Relaxed surfaces of RbCsBa2Hf2Ta2O12 (Amm2)

Miller indices refer to the conventional cell with roughly a = 4.1 Å, b = 4.1 Å, c = 36.6 Å. A slab's termination, or an adsorbate's site, needn't be the most stable one. Unless it was free, the lattice is the bulk crystal's, which may come from another functional.

A (001) slab (2 Ba, 1 Cs, 2 Hf, 12 O, 1 Rb and 2 Ta atoms), relaxed in r2SCAN with the first 10 atoms held:
20
Lattice="4.0598 0 0 0 4.093 0 0 0 32.0192" pbc="T T F"
O 2.03 0 12.793
Ba 0 2.047 12.806
O 0 0 14.648
Hf 2.03 0 14.888
O 2.03 2.047 15.228
O 2.03 0 17.076
Hf 2.03 2.047 17.391
O 0 2.047 17.655
Ba 0 0 19.463
O 2.03 2.047 19.508
Cs 0 2.047 8.188
O 2.03 0 8.821
Ta 2.03 0 10.659
O 0 0 10.796
O 2.03 2.047 10.825
O 2.03 0 21.469
O 0 2.047 21.498
Ta 2.03 2.047 21.643
O 2.03 2.047 23.478
Rb 0 0 23.824

A (011) slab (6 Ba, 3 Cs, 6 Hf, 36 O, 3 Rb and 6 Ta atoms), relaxed in r2SCAN with the first 22 atoms held:
60
Lattice="4.093 0 0 0 18.5199 0 0 0 28.1563" pbc="T T F"
O 0 16.812 11.896
O 2.047 1.281 12.225
Ba 0 3.078 12.424
O 2.047 5.101 12.647
Rb 0 7.418 12.902
O 0 10.793 13.274
Ta 0 12.618 13.475
O 2.047 12.795 13.495
O 0 14.746 13.71
Hf 0 16.829 13.94
O 2.047 17.167 13.977
O 0 0.483 14.18
Hf 2.047 0.796 14.214
O 2.047 2.9 14.446
O 0 4.85 14.661
Ta 2.047 5.009 14.679
O 2.047 6.842 14.881
Cs 2.047 9.948 15.223
O 0 12.543 15.509
Ba 2.047 14.536 15.729
O 0 16.367 15.931
O 2.047 0.836 16.261
O 2.047 1.946 8.211
Ba 0 3.523 8.273
O 2.047 5.477 8.644
Rb 0 7.568 8.705
O 0 11.726 8.762
O 0 15.354 9.424
Ta 0 13.324 9.564
O 2.047 13.463 9.614
O 2.047 17.612 9.832
Hf 0 17.27 10.022
O 0 0.879 10.053
Hf 2.047 1.322 10.053
O 2.047 3.343 10.477
Ta 2.047 5.459 10.542
O 0 5.282 10.614
O 2.047 7.327 10.751
Cs 2.047 10.486 10.872
O 0 13.033 11.447
Ba 2.047 15 11.759
Ba 0 2.63 16.422
O 2.047 4.611 16.701
Rb 0 7.016 17.2
O 0 10.294 17.455
O 2.047 12.353 17.548
Ta 0 12.163 17.625
O 0 14.303 17.68
Hf 2.047 0.385 18.138
Hf 0 16.32 18.103
O 2.047 16.786 18.105
O 0 0.057 18.329
O 0 4.24 18.563
Ta 2.047 4.382 18.576
O 2.047 2.334 18.688
O 2.047 6.05 19.251
O 0 12.186 19.519
Cs 2.047 9.854 19.601
Ba 2.047 14.105 19.871
O 0 15.706 19.945

A (100) slab (6 Ba, 3 Cs, 6 Hf, 36 O, 3 Rb and 6 Ta atoms), relaxed in r2SCAN with the first 20 atoms held:
60
Lattice="4.0598 0 0 -2.0299 18.4084 0 0 0 26.6126" pbc="T T F"
O 0 0.914 12.283
Ba 2.03 3.336 12.283
O 0 5.312 12.283
Cs 2.03 7.952 12.283
O 2.03 11.078 12.283
Ta 2.03 12.922 12.283
O 0 13.052 12.283
O 2.03 15.043 12.283
O 0 16.896 12.283
Hf 2.03 17.159 12.283
Hf 0 1.254 14.33
O 2.03 1.495 14.33
O 0 3.35 14.33
O 2.03 5.342 14.33
Ta 0 5.49 14.33
O 0 7.326 14.33
Rb 0 10.721 14.33
O 2.03 13.081 14.33
Ba 0 15.088 14.33
O 2.03 17.475 14.33
O 0 17.195 7.74
Cs 2.03 7.592 7.901
O 2.03 11.343 7.982
Hf 2.03 17.29 8.109
O 0 0.961 8.192
O 0 13.254 8.245
Ba 2.03 3.251 8.286
O 0 5.137 8.276
O 2.03 15.179 8.297
Ta 2.03 13.118 8.373
O 0 7.34 10.05
Rb 0 10.691 10.016
O 2.03 17.416 10.144
Hf 0 1.249 10.194
O 2.03 1.483 10.241
O 0 3.302 10.245
O 2.03 5.302 10.24
Ta 0 5.484 10.157
Ba 0 15.239 10.163
O 2.03 13.088 10.252
Ba 2.03 3.159 16.437
O 0 5.311 16.369
Ta 2.03 12.948 16.448
O 0 13.113 16.37
O 2.03 15.1 16.357
O 0 16.916 16.371
Hf 2.03 17.159 16.41
O 0 0.969 16.474
O 2.03 11.086 16.527
Cs 2.03 7.883 16.691
O 0 3.171 18.342
O 2.03 5.08 18.343
Ta 0 5.223 18.257
O 2.03 13.26 18.339
Ba 0 15.199 18.343
O 2.03 17.4 18.42
Hf 0 1.087 18.516
Rb 0 11.067 18.559
O 0 6.947 18.797
O 2.03 1.152 18.893

A (211) slab (12 Ba, 6 Cs, 12 Hf, 72 O, 6 Rb and 12 Ta atoms), relaxed in r2SCAN with the first 44 atoms held:
120
Lattice="9.0929 0 0 1.8126 18.431 0 0 0 27.2319" pbc="T T F"
Cs 4.546 10.443 11.612
O 9.093 13.051 11.741
Ba 4.546 15.054 11.84
O 9.093 16.893 11.932
O 2.734 1.465 12.081
Ba 7.28 3.271 12.17
O 2.734 5.304 12.271
Rb 7.28 7.632 12.387
O 7.28 11.023 12.555
Ta 7.28 12.857 12.646
O 2.734 13.035 12.655
O 7.28 14.995 12.752
Hf 7.28 17.088 12.856
O 2.734 17.428 12.873
O 5.468 0.842 12.965
Hf 0.921 1.157 12.98
O 0.921 3.271 13.085
O 5.468 5.23 13.183
Ta 0.921 5.389 13.19
O 0.921 7.231 13.282
Cs 10.014 10.353 13.437
O 5.468 12.96 13.566
Ba 10.014 14.963 13.666
O 5.468 16.802 13.757
O 8.201 1.375 13.906
Ba 3.655 3.181 13.996
O 8.201 5.214 14.097
Rb 3.655 7.542 14.212
O 3.655 10.932 14.38
Ta 3.655 12.766 14.471
O 8.201 12.944 14.48
O 3.655 14.904 14.578
Hf 3.655 16.997 14.681
O 8.201 17.337 14.698
O 1.842 0.751 14.79
Hf 6.389 1.066 14.806
O 6.389 3.18 14.91
O 1.842 5.139 15.008
Ta 6.389 5.299 15.016
O 6.389 7.14 15.107
Cs 6.389 10.262 15.262
O 1.842 12.87 15.391
Ba 6.389 14.873 15.491
O 1.842 16.712 15.582
O 5.355 13.724 7.83
Ba 2.893 14.98 8.231
O 0.542 1.58 8.252
O 6.256 16.604 8.258
Ba 5.447 3.528 8.697
O 0.816 5.479 8.792
Rb 5.349 7.913 8.761
O 5.608 10.88 8.821
Cs 8.577 10.404 8.962
O 10.084 13.453 9.113
O 9.949 17.474 9.248
Hf 8.19 1.066 9.326
O 3.686 1.315 9.301
O 7.913 3.621 9.308
O 7.888 7.318 9.323
Ta 5.331 12.63 9.252
Hf 5.25 17.758 9.314
O 3.775 5.283 9.604
Ta 8.32 5.527 9.676
Ba 8.104 15.421 9.684
Ba 1.793 3.27 9.81
O 3.64 13.072 9.947
O 3.596 16.841 9.859
O 6.308 1.508 10.043
Rb 1.869 7.567 10.349
O 6.319 5.39 10.497
O 1.74 11.085 10.638
O 6.461 13.224 10.701
Ta 1.673 12.908 10.805
O 1.941 15.094 10.998
Hf 1.778 17.084 11.029
O 6.303 17.53 11.004
O 9.109 0.909 11.093
Hf 4.556 1.389 11.187
O 4.656 3.344 11.346
Ta 4.527 5.547 11.313
O 9.036 5.361 11.441
O 4.503 7.408 11.417
Ba 9.226 3.107 15.643
O 4.617 1.229 15.796
O 4.625 5.083 15.901
Rb 9.236 7.531 16.031
O 9.035 10.811 16.343
O 4.576 12.85 16.283
O 9.098 14.882 16.308
Ta 9.089 12.668 16.417
Hf 9.202 16.818 16.534
O 2.766 3.047 16.624
O 4.572 17.212 16.553
O 7.32 0.813 16.682
Hf 2.808 1.03 16.679
O 7.291 4.937 16.923
Ta 2.858 5.233 16.925
O 2.797 7.068 16.924
O 7.304 12.976 17.257
O 7.357 16.851 17.401
Cs 2.742 10.372 17.49
O 0.941 1.22 17.551
Ba 2.58 14.634 17.614
Ba 5.247 2.953 17.765
O 0.952 4.969 17.799
Ta 5.396 12.735 18.001
O 10.005 12.787 18.021
Hf 5.671 16.906 18.153
Hf 8.384 0.828 18.288
Rb 5.425 7.2 18.277
O 5.755 10.955 18.293
O 5.369 14.935 18.269
O 10.102 17.31 18.362
O 3.639 0.469 18.464
Ta 8.336 4.655 18.464
O 3.824 4.92 18.459
O 7.886 2.818 18.92
O 3.898 12.85 19.037
Cs 8.383 10.927 19.454
O 7.777 5.899 19.595

A (124) slab (12 Ba, 6 Cs, 12 Hf, 72 O, 6 Rb and 12 Ta atoms), relaxed in r2SCAN with the first 51 atoms held:
120
Lattice="9.1375 0 0 -2.765 18.7642 0 0 0 28.7163" pbc="T T F"
Ba 8.206 3.802 12.141
O 1.804 7.892 12.26
O 4.539 11.749 12.425
Ba -1.863 15.859 12.539
O 3.637 1.425 12.611
O 6.372 5.945 12.644
Ta 1.804 6.091 12.616
O 2.706 13.891 12.928
O 1.804 3.991 13.031
Cs 4.539 8.683 13.03
Hf 0.872 18.068 13.03
O 5.441 17.809 13.081
Hf 1.804 1.935 13.437
O 6.372 2.171 13.39
Rb 7.274 11.576 13.386
O 0.872 15.991 13.44
O -0.03 6.093 13.542
O 5.441 14.038 13.826
Ba 4.539 4.154 13.925
Ta 0.872 13.91 13.851
O -0.961 18.553 13.861
O 7.274 8.245 14.044
O 0.872 12.101 14.209
Ba 3.607 16.211 14.323
O -0.03 1.778 14.395
O 2.706 6.298 14.428
Ta 7.274 6.443 14.4
O -0.961 14.243 14.712
O 7.274 4.344 14.815
Cs 0.872 9.035 14.814
Hf 6.343 18.42 14.814
O 1.774 18.162 14.865
Hf 7.274 2.288 15.221
O 2.706 2.524 15.174
Rb 3.607 11.928 15.17
O 6.343 16.344 15.224
O 5.441 6.445 15.326
O 7.274 0.142 15.645
Ta 6.343 14.263 15.635
O 1.774 14.391 15.61
Ba 0.872 4.507 15.709
O 3.607 8.597 15.828
O 6.343 12.454 15.993
Ba -0.059 16.564 16.108
O 5.441 2.13 16.179
O -0.961 6.65 16.213
Ta 3.607 6.796 16.184
O 4.509 14.596 16.496
Hf 5.441 0.008 16.598
O 3.607 4.696 16.599
Cs 6.343 9.388 16.599
Cs 2.872 7.163 7.831
O 1.373 4.79 8.194
O -0.087 7.088 8.614
O 6.888 13.141 8.612
O 1.433 0.38 8.822
Ba 5.05 15.007 8.89
O 4.472 5.319 9.208
Ta -0.048 5.388 9.207
O -0.283 3.158 9.469
O -0.658 15.283 9.519
O 3.568 16.88 9.555
Hf -1.009 17.353 9.583
Rb 5.587 10.735 9.712
Hf -0.02 1.343 9.915
Ba 2.81 3.641 10.037
O 7.231 5.376 10.054
Ta -1.261 13.372 10.124
O 6.339 17.318 10.246
O 3.685 13.413 10.311
O 5.416 7.678 10.404
O -0.683 11.656 10.352
O 7.267 0.903 10.698
Ta 5.423 5.874 10.672
Ba 1.814 15.401 10.779
O 0.865 5.52 10.885
Cs -0.894 8.383 11.035
O 5.284 3.354 11.127
O 6.375 13.65 11.224
O -0.003 17.544 11.175
Hf 4.459 17.579 11.182
O 0.918 1.702 11.539
Rb 1.779 11.236 11.523
O 4.501 15.612 11.747
Hf 5.562 1.583 11.783
O 3.597 5.712 11.812
O 0.026 13.8 12.04
O 2.646 18.142 12.021
Ta 4.451 13.55 12.077
O -1.924 18.573 16.648
O 2.902 16.697 17.015
O 7.977 2.905 17.065
O 1.758 6.814 17.119
Hf 3.717 2.727 17.151
Ta 2.554 14.717 17.292
O 3.57 0.527 17.354
O -1.805 14.765 17.352
Rb 0.003 12.322 17.628
Ta 0.058 7.223 17.711
O 4.426 7.093 17.88
O -0.067 9.017 18.018
Ba 6.151 5.223 18.069
O 2.861 13.077 18.081
O 0.908 15.143 18.104
Ba 5.314 17.212 18.191
Hf 1.655 0.477 18.275
O 2.09 2.523 18.333
O 6.32 0.258 18.402
O 5.195 2.997 18.53
Hf 7.156 2.062 18.687
Cs 2.944 9.408 18.718
O -0.86 17.314 18.969
O -0.122 1.022 19.099
O -0.361 6.132 19.106
Rb 5.447 13.019 19.096
Ta -1.151 15.304 19.102
O 6.29 15.485 19.778
O -0.681 13.778 19.932
O 7.544 3.39 20.043
Ba 0.686 3.749 20.037
